Relaxed point defects in MgHg2ZnSe4 (I-4)

Each is one defect in a periodic cell, named by the atoms that it adds and removes. Nearby atoms may have rearranged, and its site needn't be the most stable one. Unless it was free, the lattice is the bulk crystal's, which may come from another functional.

Se in place of one Zn atom (Hg12Mg6Se25Zn5, charge +1, atomic moments summing to 0.7 μB), relaxed in r2SCAN+rVV10:
48
Lattice="2.9786 -8.9357 -5.9542 2.9786 8.9357 -5.9542 8.9357 -2.9786 5.9542" pbc="T T T"
Hg 5.828 -2.84 -9.067
Se 4.305 -1.436 -7.451
Se 10.293 -1.444 -7.483
Se 7.575 1.438 -7.491
Se 4.291 4.443 -7.52
Se 7.406 -4.371 -7.403
Mg 14.862 -2.961 -5.961
Hg 5.936 0.044 -5.961
Hg 5.839 -6.069 -5.923
Mg 8.961 -2.951 -5.923
Mg 2.994 2.93 -5.939
Mg 8.901 2.94 -5.936
Se 7.448 4.563 -4.531
Se 7.4 -7.578 -4.419
Se 4.516 -4.332 -4.425
Se 10.49 -4.347 -4.445
Se 7.336 -1.674 -4.445
Se 13.321 -1.636 -4.434
Se 4.535 1.617 -4.392
Se 10.447 1.614 -4.421
Se 4.516 7.646 -4.421
Hg 9.057 -0.216 -3.126
Hg 2.98 -0.042 -3.066
Zn 5.984 -8.919 -2.951
Hg 2.988 -5.988 -3.034
Hg 8.942 -5.932 -2.984
Zn 11.92 -3.004 -2.976
Zn 11.877 2.947 -2.964
Zn 5.956 -3.024 -2.945
Se 6.298 3.338 -2.641
Se 1.335 1.484 -1.578
Se 10.566 -7.486 -1.549
Se 7.279 -4.469 -1.512
Se 4.599 -1.555 -1.548
Se 10.585 -1.604 -1.498
Se 7.468 1.327 -1.487
Se 10.552 4.399 -1.517
Hg 2.775 -2.862 -0.173
Hg 8.946 -8.907 -0.021
Mg 11.9 -5.98 0.008
Hg 8.919 -3.052 -0.012
Mg 5.901 -0.047 0.03
Hg 8.956 2.934 0.022
Se 10.343 -4.666 1.538
Se 7.561 -1.311 1.487
Se 10.413 1.318 1.537
Hg 6.101 -2.853 3.026
Zn 8.954 0.021 2.993

Mg in place of one Se atom (Hg12Mg7Se23Zn6, charge +2), relaxed in r2SCAN+rVV10:
48
Lattice="2.9786 -8.9357 -5.9542 2.9786 8.9357 -5.9542 8.9357 -2.9786 5.9542" pbc="T T T"
Hg 5.857 -2.99 -8.827
Se 7.515 1.409 -7.536
Se 4.244 4.455 -7.451
Se 7.576 -4.501 -7.356
Se 4.304 -1.408 -7.407
Se 10.164 -1.439 -7.442
Hg 5.889 -6.054 -5.943
Mg 3.009 -3.014 -5.902
Mg 14.782 -3.048 -5.855
Hg 6.157 -0.187 -5.917
Mg 8.976 -2.983 -5.769
Se 10.603 -4.579 -4.602
Se 7.397 4.372 -4.463
Se 7.429 -7.579 -4.398
Se 4.568 -4.343 -4.4
Se 13.293 -1.63 -4.364
Se 4.573 1.541 -4.439
Se 4.463 7.532 -4.372
Se 10.355 1.579 -4.34
Se 7.576 -1.497 -4.151
Zn 5.496 3.403 -3.323
Zn 5.927 -8.908 -3.02
Hg 2.952 -5.899 -2.984
Hg 8.981 -5.877 -2.981
Zn 11.861 -3.114 -3.048
Zn 6.023 -2.984 -3.007
Zn 11.909 2.957 -2.995
Hg 2.925 0.102 -2.948
Mg 8.782 2.981 -2.875
Hg 8.639 0.232 -2.205
Se 10.513 -1.622 -1.583
Se 4.658 -1.503 -1.584
Se 10.528 -7.478 -1.477
Se 7.307 -4.443 -1.526
Se 10.44 4.342 -1.5
Se 1.255 1.454 -1.437
Hg 2.75 -2.718 -0.288
Hg 8.667 2.247 -0.157
Hg 8.981 -9.069 -0.091
Mg 5.96 -6.048 -0.114
Hg 9.047 -3.162 -0.012
Mg 11.874 -0.162 0.022
Mg 5.845 -0.223 0.217
Se 7.627 -1.394 1.525
Se 10.44 -4.657 1.618
Se 10.406 1.244 1.605
Hg 5.978 -2.735 3.044
Zn 8.926 0 3.088

Mg in place of one Se atom (Hg12Mg7Se23Zn6, charge +4), relaxed in r2SCAN+rVV10:
48
Lattice="2.9786 -8.9357 -5.9542 2.9786 8.9357 -5.9542 8.9357 -2.9786 5.9542" pbc="T T T"
Mg 5.937 -0.003 -11.698
Hg 5.966 -3.122 -8.734
Se 4.295 -1.542 -7.471
Se 7.504 1.457 -7.542
Se 7.571 -4.74 -7.382
Se 10.144 -1.364 -7.363
Se 4.37 4.516 -7.353
Hg 5.995 -0.076 -6.119
Mg 8.883 -3.091 -5.992
Mg 8.87 2.896 -6.032
Hg 5.729 -6.114 -5.935
Mg 2.949 -3.007 -5.892
Se 7.32 -1.718 -4.5
Se 4.511 1.498 -4.513
Se 7.342 -7.583 -4.422
Se 4.526 -4.337 -4.437
Se 7.4 4.365 -4.398
Se 10.4 -4.315 -4.347
Se 13.315 -1.641 -4.254
Se 10.405 1.635 -4.292
Se 4.474 7.495 -4.29
Zn 5.484 3.315 -3.404
Hg 9.243 -0.547 -3.32
Zn 5.906 -8.885 -2.977
Hg 8.868 -6.009 -2.958
Hg 2.962 -5.827 -2.984
Zn 5.962 -3.058 -2.972
Hg 2.855 0.113 -3.025
Zn 11.877 -3.031 -2.855
Mg 8.941 3.115 -2.877
Zn 12.024 2.94 -2.844
Se 4.664 -1.439 -1.69
Se 10.502 -7.471 -1.495
Se 7.243 -4.491 -1.532
Se 1.189 1.43 -1.498
Se 10.485 4.445 -1.462
Se 10.512 -1.656 -1.395
Hg 2.843 -2.548 -0.246
Hg 9.164 -9.195 -0.118
Hg 8.877 -3.246 0.024
Mg 11.917 -0.065 -0.022
Mg 5.684 -0.336 0.291
Hg 9.292 3.206 0.629
Se 7.585 -1.394 1.506
Se 10.368 -4.666 1.614
Se 10.425 1.186 1.63
Hg 5.844 -2.583 3
Zn 8.85 0.002 3.073

Mg in place of one Se atom (Hg12Mg7Se23Zn6, charge -2), relaxed in r2SCAN+rVV10:
48
Lattice="2.9786 -8.9357 -5.9542 2.9786 8.9357 -5.9542 8.9357 -2.9786 5.9542" pbc="T T T"
Hg 5.945 -3.118 -9.199
Hg 5.868 2.994 -8.924
Se 4.308 -1.592 -7.624
Se 7.601 -4.403 -7.489
Se 10.321 -1.389 -7.513
Se 7.653 1.506 -7.541
Se 4.346 4.562 -7.43
Hg 5.897 -0.055 -6.306
Hg 6.071 -5.91 -5.925
Mg 2.988 -2.994 -5.942
Mg 8.997 -2.901 -5.938
Mg 8.988 2.956 -5.86
Hg 11.765 0.187 -5.847
Mg 3.003 3.084 -5.837
Se 10.564 -4.33 -4.556
Se 7.55 -7.561 -4.45
Se 7.359 -1.57 -4.524
Se 13.336 -1.59 -4.494
Se 4.532 7.659 -4.488
Se 4.527 -4.323 -4.378
Se 4.64 1.624 -4.432
Se 7.392 4.372 -4.439
Se 10.24 1.495 -4.196
Zn 6.013 -8.91 -3.052
Zn 11.938 -3.019 -3.081
Hg 2.868 0.092 -3.065
Mg 6.524 0.377 -3.094
Hg 9.053 -5.789 -3.012
Zn 6.002 -2.938 -2.995
Zn 11.746 2.911 -2.911
Hg 8.998 5.853 -2.854
Zn 6.168 3.072 -2.713
Se 4.843 -1.212 -1.6
Hg 8.645 -0.316 -1.613
Se 10.531 -7.488 -1.499
Se 7.308 -4.405 -1.492
Se 1.353 1.605 -1.49
Se 10.415 4.242 -1.356
Se 10.917 -1.732 -1.29
Hg 7.952 2.529 -0.755
Hg 3.144 -2.83 -0.082
Mg 11.844 5.933 -0.073
Mg 6.354 0.206 0.02
Hg 9.001 -3.043 0.083
Se 10.159 1.465 1.323
Se 10.358 -4.74 1.633
Se 7.529 -1.405 1.642
Zn 9.007 0.081 2.949

Mg in place of one Se atom (Hg12Mg7Se23Zn6, charge +1, atomic moments summing to 0.6 μB), relaxed in r2SCAN+rVV10:
48
Lattice="2.9786 -8.9357 -5.9542 2.9786 8.9357 -5.9542 8.9357 -2.9786 5.9542" pbc="T T T"
Hg 5.853 -2.992 -8.842
Se 10.207 -1.438 -7.459
Se 7.582 1.425 -7.542
Se 7.565 -4.541 -7.395
Se 4.29 -1.411 -7.431
Se 4.271 4.473 -7.445
Hg 6.156 -0.19 -5.986
Hg 11.939 -0.1 -5.985
Mg 8.978 2.871 -5.99
Hg 5.916 -6.091 -5.91
Mg 14.81 -3.054 -5.865
Mg 3.004 -3.031 -5.933
Mg 8.979 -3.02 -5.852
Se 7.513 -7.624 -4.458
Se 10.556 -4.438 -4.46
Se 4.554 1.523 -4.49
Se 4.549 -4.371 -4.413
Se 13.317 -1.64 -4.364
Se 7.445 4.312 -4.382
Se 4.491 7.535 -4.364
Se 7.521 -1.616 -4.299
Se 10.335 1.524 -4.272
Zn 5.504 3.349 -3.342
Zn 5.983 -8.906 -3.042
Hg 2.953 -5.919 -2.964
Hg 8.925 -5.865 -2.965
Zn 6.008 -3.013 -3.02
Zn 11.838 -2.994 -2.954
Hg 2.964 0.049 -2.941
Mg 8.77 2.853 -2.724
Hg 8.129 0.082 -2.085
Se 4.688 -1.517 -1.554
Se 10.463 -1.495 -1.613
Se 10.513 -7.495 -1.492
Se 7.289 -4.43 -1.478
Se 1.282 1.445 -1.454
Se 10.514 4.366 -1.539
Hg 2.804 -2.735 -0.253
Hg 9.089 -3.078 -0.041
Mg 11.85 -0.125 0.011
Mg 6.087 -0.023 -0.025
Hg 8.558 2.401 -0.038
Se 7.605 -1.369 1.5
Se 10.443 -4.655 1.576
Se 10.403 1.262 1.613
Zn 8.942 -5.989 2.914
Hg 6.039 -2.751 3.053
Zn 8.931 -0.018 3.069

Hg in place of one Se atom (Hg13Mg6Se23Zn6, charge -2), relaxed in r2SCAN+rVV10:
48
Lattice="2.9786 -8.9357 -5.9542 2.9786 8.9357 -5.9542 8.9357 -2.9786 5.9542" pbc="T T T"
Hg 5.999 -3.209 -8.958
Zn 8.828 -0.034 -8.86
Hg 5.87 2.981 -8.921
Se 4.395 -1.535 -7.544
Se 10.257 -1.491 -7.497
Se 4.271 4.581 -7.542
Se 7.709 -4.631 -7.418
Se 7.488 1.434 -7.448
Mg 3.016 -3.013 -6.003
Mg 2.99 8.86 -5.953
Hg 5.962 -6.003 -5.905
Mg 8.985 -2.976 -5.857
Hg 5.987 -0.204 -5.915
Se 4.349 1.674 -4.751
Se 10.644 -4.367 -4.553
Se 10.572 1.732 -4.574
Se 13.375 -1.636 -4.483
Se 7.405 4.35 -4.466
Se 4.513 -4.329 -4.405
Se 4.516 7.506 -4.403
Se 7.533 -1.563 -4.32
Se 7.309 -7.584 -4.245
Zn 5.708 3.078 -3.312
Hg 3.035 0.104 -3.055
Hg 9.057 -5.82 -3.013
Zn 6.025 -2.95 -3.046
Zn 11.976 -3.041 -3.004
Hg 9.019 5.821 -2.802
Hg 6.833 0.831 -2.569
Hg 9.558 1.365 -1.871
Se 10.491 -1.592 -1.82
Se 10.616 -7.53 -1.577
Se 7.292 -4.406 -1.558
Se 4.686 -1.438 -1.547
Se 1.388 1.483 -1.489
Se 10.581 4.309 -1.426
Mg 11.642 0.017 -0.226
Hg 8.902 -8.916 -0.06
Mg 5.958 -5.966 -0.054
Hg 3.003 -2.953 -0.115
Hg 9.05 -2.911 -0.138
Hg 7.618 1.961 0.238
Mg 5.893 -0.063 0.277
Se 10.484 -4.546 1.457
Se 10.324 1.345 1.513
Se 7.528 -1.514 1.6
Zn 8.949 -5.789 2.856
Zn 9.013 -0.059 2.959

Hg in place of one Se atom (Hg13Mg6Se23Zn6, charge -1, atomic moments summing to 0.6 μB), relaxed in r2SCAN+rVV10:
48
Lattice="2.9786 -8.9357 -5.9542 2.9786 8.9357 -5.9542 8.9357 -2.9786 5.9542" pbc="T T T"
Hg 5.996 -3.087 -8.931
Zn 8.91 -0.022 -8.914
Hg 5.909 2.976 -8.895
Se 4.318 -1.51 -7.532
Se 10.26 -1.499 -7.497
Se 7.543 1.412 -7.475
Se 4.294 4.582 -7.531
Se 7.643 -4.635 -7.432
Hg 6.022 -0.242 -5.985
Hg 11.9 -0.078 -5.984
Mg 8.904 2.967 -5.98
Hg 5.904 -6.008 -5.902
Mg 8.968 -3.027 -5.902
Se 4.382 1.628 -4.748
Se 10.625 1.767 -4.563
Se 10.566 -4.417 -4.508
Se 4.496 -4.32 -4.391
Se 13.379 -1.657 -4.44
Se 7.53 -1.605 -4.35
Se 7.397 4.34 -4.435
Se 4.53 7.533 -4.409
Se 7.386 -7.558 -4.323
Zn 5.664 3.104 -3.311
Zn 6.011 -2.954 -3.03
Zn 11.916 -3.024 -3.032
Hg 3.039 0.104 -3.01
Hg 8.994 -5.844 -2.933
Hg 9.032 5.83 -2.817
Hg 6.676 0.732 -2.66
Hg 9.484 1.11 -2.19
Se 10.48 -1.551 -1.74
Se 10.575 -7.534 -1.532
Se 7.274 -4.392 -1.509
Se 4.701 -1.435 -1.507
Se 1.342 1.452 -1.467
Se 10.49 4.226 -1.407
Mg 11.716 0.037 -0.171
Hg 3.018 -2.949 -0.081
Hg 8.955 -2.857 -0.065
Mg 11.907 -5.982 -0.01
Mg 11.865 5.826 -0.001
Hg 8.043 2.104 0.053
Mg 6.041 0.106 0.154
Se 10.454 -4.496 1.473
Se 7.49 -1.406 1.622
Se 10.393 1.325 1.573
Zn 8.992 -5.757 2.916
Zn 9.018 -0.035 3.006

Zn in place of one Se atom (Hg12Mg6Se23Zn7, charge +2), relaxed in r2SCAN+rVV10:
48
Lattice="2.9786 -8.9357 -5.9542 2.9786 8.9357 -5.9542 8.9357 -2.9786 5.9542" pbc="T T T"
Hg 5.985 -2.946 -8.906
Se 4.244 -1.433 -7.558
Se 7.687 1.491 -7.563
Se 10.305 -1.343 -7.462
Se 4.332 4.469 -7.521
Se 7.626 -4.498 -7.448
Hg 6.213 -0.254 -6.344
Mg 3.031 -3.036 -5.972
Mg 9.03 -2.939 -5.979
Mg 3.015 2.856 -6.02
Hg 6.038 -6.028 -5.897
Mg 9.002 2.918 -5.881
Hg 5.734 5.868 -5.857
Hg 11.765 0.128 -5.749
Se 7.588 -7.62 -4.519
Se 4.556 -4.387 -4.452
Se 13.315 -1.624 -4.456
Se 7.48 4.441 -4.466
Se 10.451 -4.369 -4.418
Se 7.455 -1.609 -4.387
Se 4.659 1.492 -4.393
Se 4.524 7.665 -4.423
Se 10.231 1.521 -4.155
Zn 5.717 3.36 -3.306
Zn 6.077 -8.881 -3.061
Hg 2.979 -6.003 -3.052
Zn 6.085 -0.024 -3.073
Zn 6.024 -3.115 -3.028
Zn 11.828 -2.88 -3.011
Zn 11.841 2.903 -3.013
Hg 8.953 -5.998 -2.88
Hg 2.691 -0.059 -2.949
Hg 8.393 0.634 -2.033
Se 4.701 -1.476 -1.621
Se 10.451 -1.406 -1.635
Se 10.577 4.457 -1.584
Se 7.326 -4.463 -1.485
Se 1.357 1.605 -1.497
Se 10.526 -7.551 -1.447
Hg 9.1 -3.019 -0.104
Mg 11.899 -11.871 -0.023
Mg 6.163 -0.081 -0.019
Hg 9.311 3.206 0.294
Se 10.361 -4.728 1.5
Se 7.63 -1.416 1.512
Se 10.474 1.254 1.553
Hg 5.965 -2.813 3.027
Zn 8.89 0.03 3.004

Zn in place of one Se atom (Hg12Mg6Se23Zn7, charge +4), relaxed in r2SCAN+rVV10:
48
Lattice="2.9786 -8.9357 -5.9542 2.9786 8.9357 -5.9542 8.9357 -2.9786 5.9542" pbc="T T T"
Hg 6.076 -2.958 -8.932
Se 4.299 -1.544 -7.522
Se 7.687 1.597 -7.537
Se 4.387 4.445 -7.533
Se 7.618 -4.524 -7.429
Se 10.284 -1.316 -7.402
Hg 5.958 0.086 -6.545
Mg 8.97 -2.938 -6.01
Hg 6.021 -5.996 -5.897
Mg 3.04 -3.013 -5.874
Mg 14.86 -2.923 -5.914
Mg 8.893 3.004 -5.825
Hg 5.65 5.866 -5.816
Se 7.488 -7.534 -4.396
Se 4.645 -4.298 -4.422
Se 10.44 -4.275 -4.415
Se 7.389 -1.569 -4.361
Se 13.314 -1.617 -4.376
Se 4.558 1.621 -4.403
Se 10.489 1.688 -4.357
Se 7.482 4.551 -4.405
Se 4.544 7.713 -4.381
Zn 5.529 -0.328 -3.512
Zn 5.726 3.429 -3.311
Hg 3.046 -5.935 -3.173
Hg 9.433 -0.302 -3.199
Zn 6.044 -8.846 -2.957
Hg 9.067 -5.972 -2.939
Zn 6.083 -3.158 -2.861
Zn 11.917 -2.99 -2.945
Hg 2.477 0.062 -2.945
Zn 11.952 2.966 -2.883
Se 4.609 -1.504 -1.654
Se 10.62 -7.46 -1.471
Se 7.351 -4.576 -1.467
Se 10.595 4.459 -1.528
Se 10.57 -1.701 -1.385
Se 1.293 1.677 -1.41
Mg 11.902 -0.004 -0.094
Hg 8.999 -8.86 0.041
Hg 8.788 -3.093 0.07
Mg 5.7 -0.383 0.317
Hg 9.325 3.294 0.395
Se 10.357 -4.684 1.525
Se 7.598 -1.335 1.592
Se 10.482 1.314 1.556
Zn 8.955 0.109 3.013
Hg 6.007 -2.793 3.175

Zn in place of one Se atom (Hg12Mg6Se23Zn7, charge -2), loosely relaxed in r2SCAN+rVV10:
48
Lattice="2.9786 -8.9357 -5.9542 2.9786 8.9357 -5.9542 8.9357 -2.9786 5.9542" pbc="T T T"
Hg 5.915 -3.008 -8.999
Zn 8.849 -0.037 -8.852
Hg 5.951 2.967 -8.947
Se 7.588 -4.526 -7.535
Se 4.265 -1.464 -7.542
Se 10.284 -1.532 -7.512
Se 4.394 4.596 -7.537
Se 7.519 1.417 -7.426
Hg 6.011 -5.92 -5.927
Mg 2.995 -2.989 -5.94
Mg 8.953 -3.045 -5.91
Hg 5.979 -0.249 -5.934
Se 4.391 1.651 -4.808
Se 10.743 1.77 -4.659
Se 10.624 -4.476 -4.621
Se 13.405 -1.688 -4.459
Se 7.381 4.294 -4.459
Se 4.58 7.518 -4.457
Se 4.557 -4.261 -4.364
Se 7.566 -1.566 -4.39
Se 7.304 -7.487 -4.178
Zn 5.735 2.954 -3.239
Zn 11.827 -3.015 -3.073
Hg 3.005 0.227 -3.085
Hg 9.059 -5.746 -2.956
Zn 6.08 -2.853 -3.004
Hg 8.826 0.998 -2.831
Hg 8.997 5.633 -2.743
Se 10.431 -1.458 -1.857
Zn 6.432 1.081 -1.905
Se 10.632 -7.503 -1.563
Se 4.863 -1.173 -1.554
Se 7.309 -4.336 -1.504
Se 1.374 1.485 -1.412
Se 10.492 4.079 -1.326
Mg 11.742 0.04 -0.286
Hg 3.218 -2.878 -0.154
Hg 8.993 -9.04 -0.096
Hg 9.084 -2.822 -0.106
Mg 5.989 -5.962 -0.042
Mg 11.875 5.781 -0.034
Hg 8.011 1.69 0.086
Mg 5.913 -0.063 0.567
Se 10.457 -4.505 1.516
Se 10.378 1.282 1.493
Se 7.543 -1.584 1.755
Zn 8.98 -5.827 2.951
Zn 9.04 -0.06 3.011

Zn in place of one Se atom (Hg12Mg6Se23Zn7, charge +1, atomic moments summing to 0.6 μB), relaxed in r2SCAN+rVV10:
48
Lattice="2.9786 -8.9357 -5.9542 2.9786 8.9357 -5.9542 8.9357 -2.9786 5.9542" pbc="T T T"
Hg 5.908 2.959 -8.959
Hg 5.98 -2.947 -8.914
Se 7.667 1.49 -7.555
Se 4.247 -1.427 -7.546
Se 10.308 -1.371 -7.472
Se 4.295 4.491 -7.49
Se 7.647 -4.511 -7.437
Hg 6.21 -0.259 -6.298
Mg 3.027 -3.038 -5.976
Hg 6.026 -6.023 -5.912
Mg 9.062 -2.972 -5.947
Mg 14.872 -2.956 -5.925
Mg 8.997 2.92 -5.882
Hg 5.835 5.922 -5.943
Hg 11.751 0.131 -5.768
Se 7.57 -7.605 -4.492
Se 10.545 -4.404 -4.463
Se 7.472 4.43 -4.456
Se 4.537 -4.395 -4.436
Se 7.469 -1.642 -4.391
Se 13.309 -1.608 -4.444
Se 4.65 1.467 -4.411
Se 4.547 7.633 -4.42
Se 10.234 1.537 -4.155
Zn 5.708 3.332 -3.307
Zn 6.058 -8.892 -3.047
Zn 6.031 -3.122 -3.035
Zn 11.818 -2.883 -3.004
Zn 6.199 0.013 -3.031
Zn 11.823 2.95 -3.01
Hg 9.003 -5.934 -2.924
Hg 2.734 -0.063 -2.943
Hg 8.362 0.906 -1.907
Se 10.418 -1.376 -1.679
Se 4.7 -1.501 -1.606
Se 10.524 -7.554 -1.459
Se 7.335 -4.465 -1.482
Se 1.349 1.566 -1.477
Se 10.596 4.468 -1.539
Hg 9.116 -2.977 -0.113
Mg 11.909 -0.135 -0.049
Mg 6.142 -0.032 -0.029
Hg 9.035 2.863 -0.024
Se 10.364 -4.711 1.491
Se 7.617 -1.381 1.5
Se 10.514 1.258 1.605
Hg 6.023 -2.854 3.048
Zn 8.932 0.025 3.003

Zn in place of one Se atom (Hg12Mg6Se23Zn7, charge -1, atomic moments summing to 0.6 μB), relaxed in r2SCAN+rVV10:
48
Lattice="2.9786 -8.9357 -5.9542 2.9786 8.9357 -5.9542 8.9357 -2.9786 5.9542" pbc="T T T"
Hg 5.91 -3.043 -9.002
Zn 8.862 -0.013 -8.858
Se 4.254 -1.465 -7.567
Se 10.296 -1.512 -7.523
Se 4.446 4.61 -7.534
Se 7.537 1.431 -7.424
Mg 9 -3.109 -5.99
Hg 5.964 -0.238 -5.994
Hg 6.015 -5.931 -5.925
Mg 2.998 -2.974 -5.933
Se 4.436 1.619 -4.733
Se 10.641 -4.448 -4.586
Se 10.677 1.72 -4.567
Se 7.538 -1.671 -4.513
Se 7.452 4.356 -4.494
Se 4.577 -4.255 -4.379
Se 13.398 -1.665 -4.442
Se 4.552 7.55 -4.433
Se 7.332 -7.478 -4.183
Zn 5.848 2.989 -3.31
Hg 8.613 0.743 -3.163
Hg 2.937 0.207 -3.063
Hg 3.012 -5.96 -3.02
Zn 6.085 -2.857 -3.002
Zn 11.814 -2.947 -3.042
Hg 9.057 -5.726 -2.947
Hg 9.029 5.662 -2.693
Zn 6.461 1.004 -1.898
Se 10.432 -1.35 -1.821
Se 4.908 -1.135 -1.56
Se 4.647 4.327 -1.63
Se 10.606 -7.483 -1.539
Se 7.338 -4.304 -1.49
Se 1.355 1.486 -1.384
Se 10.442 4.04 -1.289
Mg 11.818 0.07 -0.221
Hg 8.988 -9.028 -0.083
Mg 6.028 -5.953 -0.058
Hg 3.146 -2.84 -0.091
Hg 9.11 -2.783 -0.106
Mg 11.827 5.775 -0.029
Hg 7.949 1.792 0.113
Mg 5.919 -0.122 0.621
Se 10.419 -4.523 1.523
Se 10.345 1.281 1.49
Se 7.582 -1.588 1.783
Zn 8.956 -5.831 3
Zn 9.028 -0.041 3.05
